Relaxed surfaces of SeTe2Mg3 (Cmc21)

Miller indices refer to the conventional cell with roughly a = 13.3 Å, b = 7.7 Å, c = 7.2 Å. A slab's termination, or an adsorbate's site, needn't be the most stable one. Unless it was free, the lattice is the bulk crystal's, which may come from another functional.

A (100) slab (12 Mg, 4 Se and 8 Te atoms), relaxed in r2SCAN+rVV10:
24
Lattice="7.2034 0 0 0 7.6758 0 0 0 25.3582" pbc="T T F"
Te 7.181 2.398 6.935
Te 3.579 5.277 6.935
Mg 2.53 2.895 7.725
Mg 6.132 4.781 7.725
Mg 6.26 1.144 9.212
Mg 2.658 6.532 9.212
Se 3.647 1.261 9.356
Se 0.045 6.414 9.356
Te 0.072 2.53 11.455
Mg 2.875 2.463 11.512
Te 3.674 5.146 11.455
Mg 6.477 5.213 11.512
Mg 6.477 1.375 13.846
Mg 2.875 6.301 13.846
Te 3.674 1.308 13.903
Te 0.072 6.368 13.903
Se 0.045 2.577 16.002
Se 3.647 5.099 16.002
Mg 2.658 2.694 16.146
Mg 6.26 4.982 16.146
Mg 6.132 0.943 17.633
Mg 2.53 6.733 17.633
Te 3.579 1.44 18.424
Te 7.181 6.236 18.424

A (110) slab (12 Mg, 4 Se and 8 Te atoms), relaxed in r2SCAN+rVV10 with the first 8 atoms held:
24
Lattice="7.2034 0 0 0 7.6966 0 0 0 25.5331" pbc="T T F"
Mg 6.181 4.436 11.594
Se 3.597 4.484 11.678
Mg 2.788 6.93 11.72
Te 0.001 7.021 11.71
Mg 2.788 3.29 13.813
Te 0.001 3.236 13.888
Te 3.603 0.633 13.984
Mg 6.39 0.579 14.059
Te 7.112 7.273 7.027
Te 3.533 4.329 7.132
Mg 2.482 6.758 7.67
Mg 6.097 4.884 7.836
Mg 6.441 0.799 9.415
Te 3.625 0.723 9.536
Mg 2.614 3.342 9.547
Se 7.199 3.294 9.519
Te 3.61 4.549 16.155
Mg 6.429 4.614 16.239
Se 7.189 7.11 16.217
Mg 2.596 7.143 16.329
Mg 5.915 1.006 17.775
Mg 2.455 2.749 17.897
Se 3.536 0.567 18.393
Te 7.103 3.314 18.585

A (310) slab (18 Mg, 6 Se and 12 Te atoms), relaxed in r2SCAN+rVV10:
36
Lattice="7.2034 0 0 0 13.3069 0 0 0 23.5847" pbc="T T F"
Te 7.087 1.135 6.959
Te 7.126 9.975 7.04
Se 7.18 5.626 7.207
Mg 2.406 1.158 7.78
Mg 2.281 5.721 8.041
Mg 2.411 9.874 7.987
Mg 6.522 3.46 8.342
Mg 6.306 7.7 8.375
Mg 6.531 12.229 8.536
Te 3.694 3.43 8.609
Se 3.669 7.765 8.66
Te 3.678 12.215 8.698
Te 0.127 7.805 11.024
Te 0.108 3.274 11.065
Se 0.085 12.265 11.069
Mg 2.933 7.802 11.155
Mg 2.897 3.215 11.3
Mg 2.666 12.359 11.315
Mg 6.267 0.996 12.27
Mg 6.499 10.14 12.284
Mg 6.535 5.553 12.43
Se 3.687 1.09 12.516
Te 3.71 10.081 12.519
Te 3.729 5.55 12.56
Te 0.076 1.14 14.887
Se 0.068 5.59 14.924
Mg 2.929 1.126 15.048
Te 0.092 9.925 14.975
Mg 2.704 5.655 15.21
Mg 2.92 9.895 15.243
Mg 5.882 7.634 15.543
Mg 6.013 3.481 15.598
Mg 6.007 12.197 15.805
Se 3.578 7.729 16.378
Te 3.524 3.38 16.544
Te 3.485 12.22 16.626

A (010) slab (18 Mg, 6 Se and 12 Te atoms), relaxed in r2SCAN+rVV10:
36
Lattice="7.2034 0 0 0 13.343 0 0 0 23.5618" pbc="T T F"
Te 3.522 4.494 7.048
Te 3.522 8.849 7.048
Se 3.553 0 7.125
Mg 5.891 0 7.828
Mg 6.021 4.571 7.97
Mg 6.021 8.772 7.97
Mg 2.923 2.132 8.346
Mg 2.923 11.211 8.346
Te 0.097 2.216 8.6
Mg 2.71 6.671 8.559
Te 0.097 11.126 8.6
Se 0.045 6.671 8.727
Se 3.698 6.671 11.012
Te 3.706 2.2 11.074
Mg 6.292 6.671 11.146
Te 3.706 11.143 11.074
Mg 6.494 2.1 11.294
Mg 6.494 11.243 11.294
Mg 2.892 4.572 12.267
Mg 2.892 8.771 12.267
Mg 2.69 0 12.416
Te 0.105 4.471 12.488
Te 0.105 8.872 12.488
Se 0.096 0 12.55
Se 3.646 0 14.834
Mg 6.311 0 15.003
Te 3.698 4.455 14.962
Te 3.698 8.888 14.962
Mg 6.524 4.54 15.216
Mg 6.524 8.803 15.216
Mg 2.419 2.101 15.592
Mg 2.419 11.242 15.592
Mg 2.29 6.671 15.733
Se 7.155 6.671 16.436
Te 7.123 2.178 16.514
Te 7.123 11.165 16.514
